Relaxed point defects in HgMo7N28Si14 (P-6)

Each is one defect in a periodic cell, named by the atoms that it adds and removes. Nearby atoms may have rearranged, and its site needn't be the most stable one. Unless it was free, the lattice is the bulk crystal's, which may come from another functional.

One Mo vacancy (Hg3Mo20N84Si42, charge -3, atomic moments summing to 0.9 μB), loosely relaxed in r2SCAN+rVV10:
149
Lattice="0 0 13.0297 11.4686 6.6214 0 0 13.2428 0" pbc="T T T"
N 0.531 1.57 1.244
N 2.75 3.448 1.234
N 0.011 4.41 1.243
N 7.646 4.428 1.247
N 4.922 5.385 1.248
N 2.19 6.306 1.244
N 9.819 6.302 1.25
N 7.102 7.261 1.25
N 4.369 8.21 1.244
N 1.642 9.146 1.242
N 6.575 10.076 1.247
N 3.836 11.073 1.23
N 1.068 11.977 1.244
N 8.755 11.972 1.246
N 6.069 12.842 1.238
N 3.158 13.842 1.245
N 10.924 13.873 1.244
N 8.177 14.809 1.239
N 5.483 15.848 1.229
N 10.37 16.707 1.244
N 9.292 9.137 1.25
Si 3.83 11.055 2.949
Si 6.012 12.923 2.921
Si 3.268 13.87 2.926
Si 5.46 15.766 2.915
Si 0.551 1.565 2.975
Si 2.745 3.454 2.954
Si 0.007 4.407 2.969
Si 7.635 4.413 2.972
Si 4.921 5.359 2.974
Si 2.19 6.303 2.971
Si 9.826 6.303 2.979
Si 7.099 7.255 2.979
Si 4.372 8.206 2.971
Si 1.64 9.147 2.968
Si 9.287 9.14 2.979
Si 6.563 10.099 2.976
Si 1.089 11.988 2.974
Si 8.734 11.978 2.974
Si 10.919 13.872 2.97
Si 8.177 14.813 2.957
Si 10.369 16.708 2.97
N 1.099 3.147 3.469
N 6.006 4.107 3.501
N 3.277 5.041 3.475
N 0.549 5.99 3.471
N 8.189 5.993 3.483
N 5.461 6.945 3.486
N 2.732 7.884 3.478
N 10.375 7.878 3.488
N 0.001 8.827 3.477
N 7.65 8.827 3.49
N 4.917 9.781 3.466
N 2.186 10.722 3.464
N 9.838 10.716 3.477
N 7.111 11.659 3.513
N 4.372 12.62 3.461
N 1.623 13.551 3.517
N 9.285 13.557 3.478
N 6.547 14.502 3.46
N 3.826 15.441 3.463
N 8.734 16.391 3.47
N 10.915 18.281 3.484
Hg 0.012 4.409 6.511
Hg 3.832 11.059 6.512
Hg 7.638 17.643 6.512
N 6.006 4.108 9.523
N 3.277 5.042 9.549
N 8.189 5.995 9.54
N 5.46 6.946 9.537
N 2.732 7.885 9.545
N 10.375 7.879 9.535
N 0.001 8.829 9.546
N 7.65 8.828 9.534
N 9.838 10.717 9.546
N 7.111 11.66 9.511
N 1.623 13.552 9.507
N 9.285 13.558 9.546
N 10.915 18.282 9.539
N 1.099 3.148 9.555
N 0.549 5.991 9.552
N 4.917 9.783 9.558
N 2.186 10.723 9.56
N 4.372 12.621 9.562
N 6.546 14.503 9.564
N 3.826 15.442 9.561
N 8.734 16.392 9.553
Si 0.551 1.566 10.049
Si 4.921 5.36 10.049
Si 9.827 6.304 10.044
Si 7.099 7.256 10.045
Si 9.287 9.141 10.045
Si 6.563 10.1 10.048
Si 1.089 11.989 10.05
Si 8.734 11.979 10.05
Si 2.744 3.455 10.07
Si 0.007 4.408 10.054
Si 7.635 4.414 10.051
Si 2.19 6.304 10.053
Si 4.372 8.207 10.052
Si 1.64 9.148 10.055
Si 3.83 11.056 10.075
Si 6.012 12.924 10.103
Si 3.268 13.871 10.098
Si 10.919 13.873 10.053
Si 8.177 14.814 10.066
Si 5.46 15.767 10.108
Si 10.369 16.709 10.053
N 0.531 1.571 11.779
N 2.75 3.448 11.79
N 0.011 4.411 11.78
N 7.646 4.428 11.777
N 4.922 5.385 11.776
N 2.19 6.306 11.779
N 9.819 6.302 11.773
N 7.102 7.261 11.774
N 4.369 8.21 11.779
N 1.642 9.146 11.781
N 9.292 9.137 11.773
N 6.575 10.076 11.777
N 3.836 11.073 11.794
N 1.068 11.977 11.78
N 8.755 11.972 11.778
N 6.069 12.843 11.786
N 3.158 13.842 11.779
N 10.923 13.874 11.78
N 8.177 14.809 11.784
N 5.483 15.849 11.795
N 10.37 16.707 11.779
Mo 2.198 1.852 13.027
Mo 4.427 3.772 13.027
Mo 1.654 4.718 13.027
Mo 6.558 5.691 13.026
Mo 3.824 6.629 13.026
Mo 11.446 6.615 13.026
Mo 1.095 7.566 13.026
Mo 8.739 7.566 13.026
Mo 6.01 8.517 13.027
Mo 3.285 9.483 13.027
Mo 10.927 9.455 13.027
Mo 0.54 10.401 13.027
Mo 8.21 10.396 13.027
Mo 5.52 11.386 13.027
Mo 2.713 12.349 13.027
Mo 10.385 12.293 13.027
Mo 7.621 13.231 13.027
Mo 9.815 15.131 13.027
Mo 7.065 16.08 13.026
Mo 9.274 17.968 13.026

One interstitial N atom (Hg3Mo21N85Si42, charge +1), loosely relaxed in r2SCAN+rVV10:
151
Lattice="0 0 13.0297 11.4686 6.6214 0 0 13.2428 0" pbc="T T T"
Mo 4.337 3.792 0.004
Mo 1.605 4.735 0.006
Mo 6.521 5.682 0.005
Mo 3.789 6.628 0.004
Mo 1.06 7.571 0.006
Mo 8.701 7.576 0.005
Mo 5.975 8.52 0.005
Mo 10.888 9.474 0.005
Mo 8.156 10.413 0.009
Mo 5.428 11.356 0.001
Mo 10.344 12.305 0.01
Mo 7.612 13.247 0.014
Mo 4.883 14.195 0.001
Mo 9.797 15.14 0.011
Mo 7.066 16.091 0.007
Mo 9.252 17.979 0.001
N 0.511 1.582 1.238
N 9.807 6.303 1.247
N 1.604 9.153 1.245
N 3.79 11.053 1.24
N 1.051 11.985 1.216
N 3.25 13.87 1.237
N 2.7 3.473 1.252
N 7.616 4.423 1.254
N 4.883 5.368 1.253
N 2.152 6.311 1.255
N 7.066 7.258 1.255
N 4.336 8.206 1.252
N 9.25 9.152 1.253
N 6.518 10.098 1.255
N 11.436 11.044 1.257
N 8.704 11.988 1.261
N 5.957 12.931 1.265
N 10.89 13.883 1.26
N 8.156 14.829 1.26
N 5.427 15.77 1.252
N 10.35 16.733 1.259
Si 1.077 11.99 2.914
Si 3.235 13.905 2.946
Si 0.507 1.596 2.962
Si 2.696 3.481 2.985
Si 7.609 4.422 2.985
Si 4.881 5.367 2.987
Si 2.151 6.31 2.99
Si 9.776 6.332 2.965
Si 7.062 7.261 2.989
Si 4.334 8.197 2.986
Si 1.603 9.138 2.974
Si 9.245 9.158 2.986
Si 6.522 10.094 2.987
Si 3.79 11.015 2.951
Si 11.434 11.045 2.991
Si 8.708 11.988 2.996
Si 5.996 12.938 2.991
Si 10.889 13.875 2.994
Si 8.16 14.825 2.994
Si 5.43 15.776 2.984
Si 10.335 16.696 2.983
N 1.602 13.562 3.449
N 3.788 2.21 3.485
N 1.059 3.157 3.48
N 5.974 4.105 3.486
N 3.244 5.05 3.487
N 0.513 5.997 3.491
N 8.16 5.998 3.488
N 5.427 6.942 3.487
N 2.696 7.891 3.485
N 10.342 7.889 3.467
N 7.611 8.835 3.489
N 4.878 9.782 3.486
N 2.148 10.731 3.459
N 9.797 10.726 3.49
N 7.064 11.671 3.498
N 4.319 12.615 3.533
N 9.25 13.566 3.494
N 6.517 14.512 3.497
N 11.437 15.459 3.494
N 8.705 16.406 3.494
N 10.9 18.306 3.526
Hg 3.384 12.489 5.839
Hg 0.277 12.022 5.863
Hg 11.185 8.496 6.558
N 1.813 12.542 7.145
N 4.885 9.779 9.55
N 4.338 12.619 9.55
N 10.886 18.293 9.54
N 3.792 2.216 9.55
N 1.058 3.164 9.559
N 5.975 4.106 9.555
N 3.245 5.051 9.554
N 0.512 5.999 9.559
N 8.159 5.997 9.552
N 5.43 6.942 9.555
N 2.699 7.885 9.554
N 10.341 7.89 9.571
N 7.614 8.835 9.555
N 2.156 10.712 9.571
N 9.796 10.728 9.561
N 7.067 11.673 9.557
N 1.604 13.579 9.593
N 9.25 13.565 9.56
N 6.521 14.51 9.557
N 11.436 15.455 9.555
N 8.704 16.4 9.555
Si 2.699 3.476 10.046
Si 7.612 4.42 10.048
Si 4.882 5.367 10.048
Si 2.152 6.311 10.049
Si 9.796 6.31 10.049
Si 7.067 7.258 10.048
Si 4.337 8.203 10.045
Si 1.607 9.144 10.049
Si 6.521 10.095 10.047
Si 3.79 11.038 10.039
Si 1.065 11.985 10.017
Si 3.246 13.884 10.043
Si 5.429 15.773 10.048
Si 10.343 16.716 10.045
Si 0.512 1.59 10.06
Si 9.247 9.153 10.055
Si 11.434 11.046 10.052
Si 8.704 11.989 10.054
Si 5.976 12.934 10.051
Si 10.889 13.88 10.052
Si 8.159 14.825 10.054
N 0.508 1.594 11.793
N 2.699 3.476 11.785
N 7.613 4.421 11.786
N 4.883 5.368 11.787
N 2.151 6.31 11.788
N 9.792 6.313 11.784
N 7.067 7.259 11.787
N 4.338 8.203 11.785
N 1.605 9.141 11.787
N 9.248 9.154 11.792
N 6.522 10.097 11.787
N 3.796 11.041 11.778
N 11.434 11.047 11.79
N 1.057 11.984 11.768
N 8.704 11.991 11.794
N 5.977 12.935 11.79
N 3.251 13.884 11.781
N 10.887 13.881 11.792
N 8.158 14.825 11.794
N 5.431 15.772 11.787
N 10.339 16.715 11.784
Mo 2.152 1.902 13.028
Mo 11.433 6.626 13.015
Mo 3.247 9.462 13.027
Mo 0.509 10.409 13.018
Mo 2.701 12.303 13.012

One interstitial N atom (Hg3Mo21N85Si42, charge -1), loosely relaxed in r2SCAN+rVV10:
151
Lattice="0 0 13.0297 11.4686 6.6214 0 0 13.2428 0" pbc="T T T"
N 3.29 13.873 1.148
N 0.57 1.563 1.24
N 2.75 3.459 1.24
N 0.011 4.409 1.235
N 4.928 5.363 1.231
N 2.195 6.306 1.233
N 9.84 6.3 1.23
N 7.109 7.253 1.232
N 4.379 8.195 1.234
N 1.652 9.144 1.234
N 9.295 9.141 1.229
N 6.569 10.087 1.234
N 3.839 11.048 1.245
N 1.112 11.991 1.244
N 8.752 11.98 1.232
N 6.006 12.925 1.239
N 10.934 13.873 1.233
N 8.203 14.816 1.232
N 5.464 15.76 1.233
N 10.391 16.708 1.23
N 7.657 17.654 1.23
Si 0.598 1.553 2.974
Si 2.759 3.425 2.976
Si 0.017 4.403 2.971
Si 4.921 5.352 2.97
Si 2.199 6.298 2.969
Si 9.846 6.3 2.966
Si 7.108 7.251 2.968
Si 4.379 8.204 2.97
Si 9.298 9.139 2.963
Si 1.653 9.151 2.972
Si 6.559 10.094 2.974
Si 3.831 11.077 2.982
Si 1.131 12.008 2.982
Si 8.741 11.98 2.969
Si 5.977 12.937 2.98
Si 10.933 13.871 2.969
Si 8.192 14.814 2.969
Si 5.437 15.738 2.97
Si 10.391 16.713 2.966
Si 7.649 17.65 2.964
N 6.015 4.09 3.447
N 10.391 7.879 3.443
N 1.107 3.145 3.468
N 3.284 5.037 3.458
N 0.556 5.986 3.464
N 8.203 5.988 3.456
N 5.471 6.934 3.465
N 2.74 7.88 3.465
N 0.012 8.827 3.465
N 7.658 8.827 3.465
N 4.923 9.776 3.46
N 2.196 10.721 3.474
N 9.841 10.716 3.464
N 7.107 11.669 3.457
N 4.387 12.603 3.533
N 9.294 13.556 3.464
N 6.561 14.504 3.466
N 3.839 15.452 3.513
N 8.75 16.392 3.455
N 10.938 18.285 3.46
N 1.629 13.55 3.56
Si 3.288 13.877 4.176
N 3.493 13.987 5.81
Hg 11.114 8.596 6.438
Hg 7.656 17.66 6.483
Hg 2.206 13.674 7.242
N 1.106 3.15 9.535
N 6.019 4.1 9.536
N 3.289 5.043 9.533
N 0.559 5.989 9.532
N 8.205 5.992 9.539
N 5.474 6.935 9.532
N 2.744 7.88 9.532
N 10.386 7.879 9.545
N 0.013 8.827 9.531
N 7.657 8.826 9.531
N 4.927 9.771 9.532
N 2.197 10.718 9.531
N 9.844 10.716 9.532
N 7.116 11.661 9.529
N 4.385 12.606 9.528
N 1.65 13.557 9.479
N 9.298 13.555 9.531
N 6.567 14.502 9.533
N 3.836 15.451 9.525
N 8.75 16.392 9.538
N 10.933 18.285 9.527
Si 2.747 3.471 10.047
Si 0.011 4.416 10.037
Si 4.927 5.36 10.037
Si 2.198 6.304 10.036
Si 9.839 6.301 10.045
Si 7.11 7.251 10.036
Si 4.382 8.196 10.036
Si 1.652 9.136 10.037
Si 9.29 9.145 10.04
Si 6.565 10.089 10.035
Si 3.84 11.031 10.045
Si 8.751 11.98 10.034
Si 6.029 12.924 10.036
Si 3.328 13.877 10.048
Si 10.934 13.871 10.034
Si 8.203 14.815 10.036
Si 5.479 15.766 10.036
Si 10.386 16.704 10.036
Si 7.657 17.655 10.035
Si 0.54 1.596 10.06
Si 1.095 11.952 10.052
N 3.277 13.869 11.74
N 0.568 1.56 11.769
N 2.746 3.467 11.77
N 0.012 4.411 11.765
N 4.928 5.362 11.767
N 2.196 6.304 11.767
N 9.844 6.301 11.771
N 7.11 7.254 11.767
N 4.38 8.198 11.766
N 1.654 9.144 11.767
N 9.296 9.14 11.768
N 6.567 10.088 11.765
N 3.837 11.038 11.768
N 1.11 11.995 11.763
N 8.751 11.979 11.765
N 6.018 12.92 11.765
N 10.935 13.872 11.765
N 8.204 14.816 11.766
N 5.47 15.766 11.764
N 10.392 16.711 11.765
N 7.655 17.654 11.765
Mo 2.215 1.871 13.017
Mo 4.381 3.783 13.017
Mo 1.648 4.726 13.02
Mo 6.568 5.674 13.014
Mo 3.833 6.62 13.014
Mo 1.103 7.566 13.014
Mo 8.749 7.562 13.016
Mo 6.015 8.516 13.016
Mo 3.292 9.463 13.018
Mo 10.938 9.456 13.018
Mo 0.562 10.404 13.016
Mo 8.204 10.406 13.016
Mo 5.472 11.348 13.019
Mo 2.754 12.32 13.019
Mo 10.389 12.296 13.016
Mo 0.016 13.236 13.022
Mo 7.656 13.243 13.017
Mo 4.904 14.182 13.011
Mo 9.841 15.132 13.014
Mo 7.111 16.074 13.016
Mo 9.293 17.965 13.013

One interstitial N atom (Hg3Mo21N85Si42, charge -3), loosely relaxed in r2SCAN+rVV10:
151
Lattice="0 0 13.0297 11.4686 6.6214 0 0 13.2428 0" pbc="T T T"
N 3.276 13.868 1.134
N 0.56 1.56 1.245
N 2.742 3.451 1.245
N 0.002 4.41 1.237
N 4.914 5.359 1.235
N 2.184 6.303 1.237
N 9.83 6.303 1.236
N 7.1 7.249 1.234
N 4.368 8.197 1.233
N 1.642 9.143 1.236
N 9.285 9.141 1.235
N 6.554 10.088 1.231
N 3.824 11.049 1.233
N 1.104 11.996 1.241
N 8.74 11.981 1.236
N 5.99 12.926 1.24
N 10.922 13.873 1.238
N 8.189 14.817 1.236
N 5.443 15.755 1.246
N 10.376 16.708 1.236
N 7.647 17.655 1.234
Si 0.598 1.545 2.987
Si 2.751 3.414 2.987
Si 0.007 4.4 2.969
Si 4.909 5.35 2.971
Si 2.189 6.298 2.968
Si 9.841 6.305 2.973
Si 7.097 7.252 2.967
Si 4.368 8.208 2.968
Si 9.292 9.136 2.968
Si 1.646 9.157 2.971
Si 6.546 10.098 2.97
Si 3.821 11.091 2.978
Si 1.132 12.026 2.985
Si 8.727 11.981 2.968
Si 5.95 12.936 2.981
Si 10.922 13.873 2.969
Si 8.176 14.814 2.969
Si 5.41 15.733 2.989
Si 10.384 16.718 2.967
Si 7.638 17.65 2.965
N 4.911 9.778 3.447
N 1.094 3.148 3.462
N 6.005 4.093 3.454
N 3.272 5.04 3.463
N 0.544 5.988 3.462
N 8.191 5.989 3.461
N 5.459 6.936 3.467
N 2.729 7.88 3.464
N 10.381 7.882 3.462
N 0.002 8.827 3.467
N 7.646 8.828 3.465
N 2.186 10.723 3.458
N 9.828 10.719 3.461
N 7.096 11.671 3.457
N 4.369 12.61 3.524
N 9.283 13.557 3.468
N 6.551 14.501 3.469
N 8.74 16.392 3.46
N 10.929 18.286 3.459
N 3.825 2.222 3.563
N 1.627 13.555 3.556
Si 3.289 13.874 4.34
N 3.336 13.88 5.96
Hg 0.28 4.105 6.487
Hg 7.578 17.61 6.487
Hg 3.563 11.708 6.634
N 3.826 2.219 9.522
N 6.008 4.099 9.54
N 3.276 5.047 9.535
N 0.545 5.988 9.544
N 8.191 5.989 9.541
N 5.463 6.931 9.534
N 2.729 7.879 9.541
N 10.375 7.879 9.534
N 7.651 8.824 9.536
N 4.929 9.756 9.541
N 9.83 10.717 9.544
N 7.103 11.662 9.536
N 4.382 12.619 9.531
N 1.628 13.552 9.524
N 9.284 13.554 9.539
N 6.558 14.504 9.537
N 11.465 15.444 9.538
N 8.739 16.391 9.544
N 10.915 18.284 9.535
N 1.093 3.149 9.55
N 2.164 10.713 9.554
Si 0.549 1.567 10.04
Si 2.736 3.465 10.04
Si 0.002 4.409 10.046
Si 4.914 5.357 10.042
Si 2.186 6.305 10.044
Si 9.831 6.303 10.041
Si 7.099 7.25 10.041
Si 4.37 8.196 10.038
Si 1.636 9.143 10.044
Si 9.287 9.138 10.044
Si 6.554 10.086 10.04
Si 3.823 11.032 9.98
Si 1.09 11.981 10.042
Si 8.735 11.978 10.044
Si 6.006 12.927 10.039
Si 3.277 13.877 9.986
Si 10.921 13.87 10.044
Si 8.189 14.816 10.045
Si 5.457 15.761 10.037
Si 10.378 16.709 10.043
Si 7.644 17.654 10.043
N 3.828 11.031 11.741
N 3.274 13.876 11.712
N 0.544 1.569 11.767
N 2.734 3.469 11.766
N 0 4.411 11.773
N 4.914 5.359 11.77
N 2.183 6.301 11.771
N 9.829 6.303 11.769
N 7.1 7.249 11.77
N 4.37 8.193 11.768
N 1.635 9.138 11.772
N 9.288 9.141 11.772
N 6.561 10.086 11.769
N 1.085 11.982 11.768
N 8.74 11.98 11.771
N 6.011 12.926 11.765
N 10.921 13.871 11.772
N 8.193 14.816 11.773
N 5.46 15.765 11.765
N 10.378 16.708 11.771
N 7.646 17.655 11.77
Mo 2.207 1.867 13.006
Mo 4.366 3.772 13.019
Mo 1.64 4.72 13.022
Mo 6.551 5.669 13.017
Mo 3.819 6.62 13.018
Mo 1.093 7.563 13.022
Mo 8.743 7.565 13.018
Mo 6.006 8.512 13.018
Mo 3.278 9.465 13.012
Mo 10.931 9.453 13.024
Mo 0.551 10.408 13.022
Mo 8.193 10.404 13.021
Mo 5.456 11.353 13.011
Mo 2.745 12.322 12.993
Mo 10.38 12.295 13.021
Mo 0.004 13.239 13.019
Mo 7.639 13.24 13.023
Mo 4.88 14.181 13.004
Mo 9.829 15.131 13.022
Mo 7.094 16.077 13.018
Mo 9.287 17.969 13.018

One interstitial N atom (Hg3Mo21N85Si42, charge +2, atomic moments summing to 0.7 μB), loosely relaxed in r2SCAN+rVV10:
151
Lattice="0 0 13.0297 11.4686 6.6214 0 0 13.2428 0" pbc="T T T"
Mo 2.143 1.907 0.003
Mo 4.329 3.792 0.007
Mo 1.593 4.738 0.009
Mo 6.512 5.682 0.006
Mo 3.78 6.629 0.005
Mo 1.049 7.571 0.005
Mo 8.696 7.575 0.009
Mo 5.966 8.52 0.006
Mo 10.877 9.473 0.012
Mo 8.15 10.414 0.012
Mo 5.421 11.358 0.001
Mo 10.334 12.307 0.014
Mo 7.602 13.249 0.018
Mo 4.876 14.198 0.002
Mo 9.784 15.142 0.012
Mo 7.057 16.092 0.008
Mo 9.239 17.979 0
N 0.503 1.581 1.245
N 1.595 9.156 1.244
N 3.78 11.058 1.237
N 1.04 11.985 1.205
N 3.242 13.866 1.233
N 2.69 3.475 1.255
N 7.607 4.423 1.256
N 4.873 5.369 1.254
N 2.143 6.314 1.256
N 9.804 6.299 1.255
N 7.059 7.258 1.256
N 4.326 8.209 1.252
N 9.243 9.148 1.262
N 6.509 10.098 1.256
N 11.426 11.044 1.262
N 8.694 11.989 1.265
N 5.939 12.93 1.272
N 10.881 13.886 1.261
N 8.145 14.831 1.263
N 5.418 15.771 1.255
N 10.344 16.738 1.256
Si 3.782 11.002 2.939
Si 1.078 11.99 2.887
Si 3.223 13.917 2.929
Si 0.493 1.599 2.965
Si 2.686 3.486 2.987
Si 7.598 4.422 2.987
Si 4.872 5.367 2.99
Si 2.141 6.31 2.992
Si 9.76 6.341 2.969
Si 7.05 7.261 2.992
Si 4.325 8.194 2.986
Si 1.592 9.132 2.97
Si 9.236 9.158 2.997
Si 6.515 10.093 2.989
Si 11.424 11.047 2.996
Si 8.7 11.988 3.001
Si 5.998 12.939 2.996
Si 10.879 13.871 2.997
Si 8.15 14.823 2.998
Si 5.422 15.778 2.987
Si 10.32 16.681 2.973
N 3.776 2.209 3.491
N 1.05 3.154 3.491
N 5.965 4.105 3.488
N 3.234 5.051 3.491
N 0.505 5.997 3.495
N 8.151 5.998 3.494
N 5.417 6.943 3.489
N 2.686 7.892 3.487
N 10.337 7.887 3.5
N 7.601 8.834 3.494
N 4.868 9.782 3.49
N 2.137 10.734 3.467
N 9.789 10.726 3.499
N 7.054 11.67 3.505
N 1.595 13.556 3.452
N 9.241 13.566 3.498
N 6.506 14.512 3.504
N 11.428 15.459 3.498
N 8.696 16.406 3.497
N 10.897 18.298 3.535
N 4.3 12.613 3.551
Hg 0.203 11.936 5.712
Hg 3.372 12.533 5.712
Hg 1.255 1.694 6.74
N 1.719 12.577 7.016
N 3.779 2.218 9.548
N 4.876 9.783 9.549
N 2.145 10.725 9.547
N 4.326 12.624 9.544
N 10.879 18.297 9.535
N 1.049 3.162 9.556
N 5.965 4.108 9.556
N 3.235 5.054 9.557
N 0.503 6.002 9.56
N 8.151 5.999 9.553
N 5.421 6.945 9.558
N 2.691 7.89 9.553
N 10.338 7.894 9.554
N 7.606 8.836 9.559
N 9.787 10.73 9.563
N 7.057 11.675 9.559
N 1.595 13.583 9.592
N 9.241 13.567 9.562
N 6.51 14.512 9.557
N 11.426 15.459 9.551
N 8.694 16.403 9.555
Si 7.602 4.423 10.047
Si 4.874 5.37 10.049
Si 2.143 6.315 10.049
Si 9.786 6.314 10.045
Si 7.058 7.26 10.05
Si 4.329 8.205 10.045
Si 1.598 9.148 10.042
Si 6.513 10.097 10.049
Si 3.783 11.041 10.038
Si 1.052 11.989 10.03
Si 5.422 15.777 10.047
Si 10.332 16.718 10.044
Si 0.497 1.593 10.076
Si 2.693 3.483 10.054
Si 9.24 9.155 10.054
Si 11.422 11.052 10.054
Si 8.694 11.992 10.055
Si 5.968 12.936 10.051
Si 3.24 13.887 10.054
Si 10.879 13.883 10.051
Si 8.149 14.827 10.053
N 0.5 1.597 11.8
N 2.687 3.478 11.79
N 7.603 4.422 11.786
N 4.873 5.369 11.79
N 2.142 6.313 11.79
N 9.785 6.315 11.783
N 7.06 7.26 11.791
N 4.329 8.206 11.786
N 1.597 9.146 11.781
N 9.241 9.152 11.794
N 6.514 10.098 11.79
N 3.786 11.043 11.775
N 11.425 11.046 11.792
N 1.047 11.988 11.77
N 8.694 11.992 11.798
N 5.967 12.936 11.792
N 3.241 13.887 11.786
N 10.876 13.883 11.793
N 8.148 14.825 11.796
N 5.42 15.773 11.787
N 10.33 16.717 11.783
Mo 11.42 6.632 13.017
Mo 3.236 9.464 13.026
Mo 0.501 10.406 13.013
Mo 2.694 12.302 13.007

One interstitial N atom (Hg3Mo21N85Si42, charge -2, atomic moments summing to 0.6 μB), loosely relaxed in r2SCAN+rVV10:
151
Lattice="0 0 13.0297 11.4686 6.6214 0 0 13.2428 0" pbc="T T T"
N 3.276 13.868 1.138
N 0.56 1.56 1.243
N 2.74 3.451 1.242
N 0.001 4.407 1.236
N 4.914 5.359 1.235
N 2.186 6.301 1.235
N 9.828 6.301 1.236
N 7.099 7.248 1.236
N 4.37 8.195 1.236
N 1.641 9.141 1.237
N 9.285 9.139 1.236
N 6.556 10.084 1.235
N 3.827 11.043 1.238
N 1.103 11.993 1.243
N 8.741 11.977 1.235
N 5.994 12.923 1.24
N 10.922 13.87 1.237
N 8.189 14.812 1.237
N 5.446 15.752 1.244
N 10.378 16.706 1.235
N 7.646 17.653 1.234
Si 0.594 1.544 2.983
Si 2.746 3.42 2.98
Si 0.007 4.4 2.97
Si 4.91 5.348 2.972
Si 2.189 6.296 2.968
Si 9.842 6.303 2.973
Si 7.099 7.248 2.971
Si 4.369 8.202 2.971
Si 9.292 9.133 2.97
Si 1.644 9.151 2.973
Si 6.549 10.093 2.974
Si 3.822 11.079 2.975
Si 1.128 12.018 2.983
Si 8.73 11.976 2.969
Si 5.96 12.931 2.979
Si 10.922 13.87 2.97
Si 8.179 14.812 2.971
Si 5.419 15.733 2.985
Si 10.383 16.714 2.969
Si 7.64 17.648 2.967
N 1.095 3.144 3.461
N 6.005 4.089 3.453
N 3.273 5.036 3.46
N 0.546 5.985 3.461
N 8.194 5.986 3.46
N 5.46 6.931 3.468
N 2.73 7.878 3.466
N 10.384 7.879 3.461
N 0.002 8.824 3.467
N 7.647 8.825 3.468
N 4.912 9.774 3.454
N 2.188 10.72 3.463
N 9.83 10.716 3.461
N 7.097 11.667 3.46
N 4.374 12.601 3.523
N 9.283 13.554 3.467
N 6.55 14.498 3.469
N 8.74 16.389 3.459
N 10.931 18.283 3.461
N 3.825 2.222 3.555
N 1.633 13.551 3.552
Si 3.297 13.88 4.251
N 3.389 13.967 5.9
Hg 0.237 4.151 6.493
Hg 7.582 17.615 6.49
Hg 3.455 11.894 6.591
N 3.826 2.213 9.525
N 6.007 4.097 9.544
N 3.276 5.044 9.536
N 0.546 5.987 9.545
N 8.191 5.988 9.544
N 5.462 6.932 9.536
N 2.73 7.879 9.54
N 10.375 7.878 9.535
N -0.001 8.823 9.54
N 7.648 8.823 9.537
N 4.919 9.766 9.539
N 9.83 10.715 9.544
N 7.102 11.661 9.536
N 4.376 12.605 9.53
N 1.63 13.55 9.523
N 9.284 13.554 9.54
N 6.556 14.501 9.54
N 8.739 16.39 9.547
N 10.919 18.282 9.537
N 1.094 3.147 9.55
N 2.179 10.714 9.552
Si 0.548 1.568 10.04
Si 2.735 3.463 10.041
Si 0.002 4.408 10.044
Si 4.914 5.356 10.042
Si 2.186 6.302 10.042
Si 9.832 6.302 10.041
Si 7.099 7.249 10.041
Si 4.37 8.195 10.038
Si 1.638 9.14 10.044
Si 9.286 9.137 10.042
Si 6.554 10.086 10.039
Si 3.824 11.031 10.032
Si 1.091 11.98 10.042
Si 8.737 11.976 10.042
Si 6.007 12.924 10.04
Si 3.276 13.874 9.995
Si 10.922 13.869 10.043
Si 8.189 14.814 10.045
Si 5.457 15.76 10.04
Si 10.377 16.708 10.043
Si 7.644 17.653 10.042
N 3.275 13.869 11.72
N 0.545 1.565 11.769
N 2.737 3.467 11.769
N 0 4.408 11.774
N 4.914 5.357 11.772
N 2.186 6.301 11.772
N 9.83 6.301 11.771
N 7.1 7.248 11.771
N 4.37 8.195 11.769
N 1.637 9.138 11.774
N 9.286 9.138 11.771
N 6.557 10.085 11.769
N 3.829 11.031 11.763
N 1.088 11.983 11.769
N 8.74 11.977 11.771
N 6.009 12.92 11.767
N 10.923 13.87 11.773
N 8.191 14.814 11.774
N 5.46 15.763 11.769
N 10.379 16.707 11.773
N 7.645 17.652 11.772
Mo 2.205 1.865 13.008
Mo 4.369 3.773 13.023
Mo 1.639 4.72 13.02
Mo 6.552 5.669 13.019
Mo 3.823 6.621 13.018
Mo 1.094 7.562 13.022
Mo 8.74 7.563 13.02
Mo 6.008 8.51 13.017
Mo 10.929 9.45 13.021
Mo 3.278 9.46 13.018
Mo 0.551 10.407 13.023
Mo 8.192 10.401 13.019
Mo 5.459 11.349 13.018
Mo 2.743 12.316 13.007
Mo 10.378 12.292 13.019
Mo 0.002 13.237 13.025
Mo 7.642 13.236 13.02
Mo 4.884 14.178 13.007
Mo 9.829 15.13 13.02
Mo 7.097 16.075 13.022
Mo 9.285 17.966 13.02
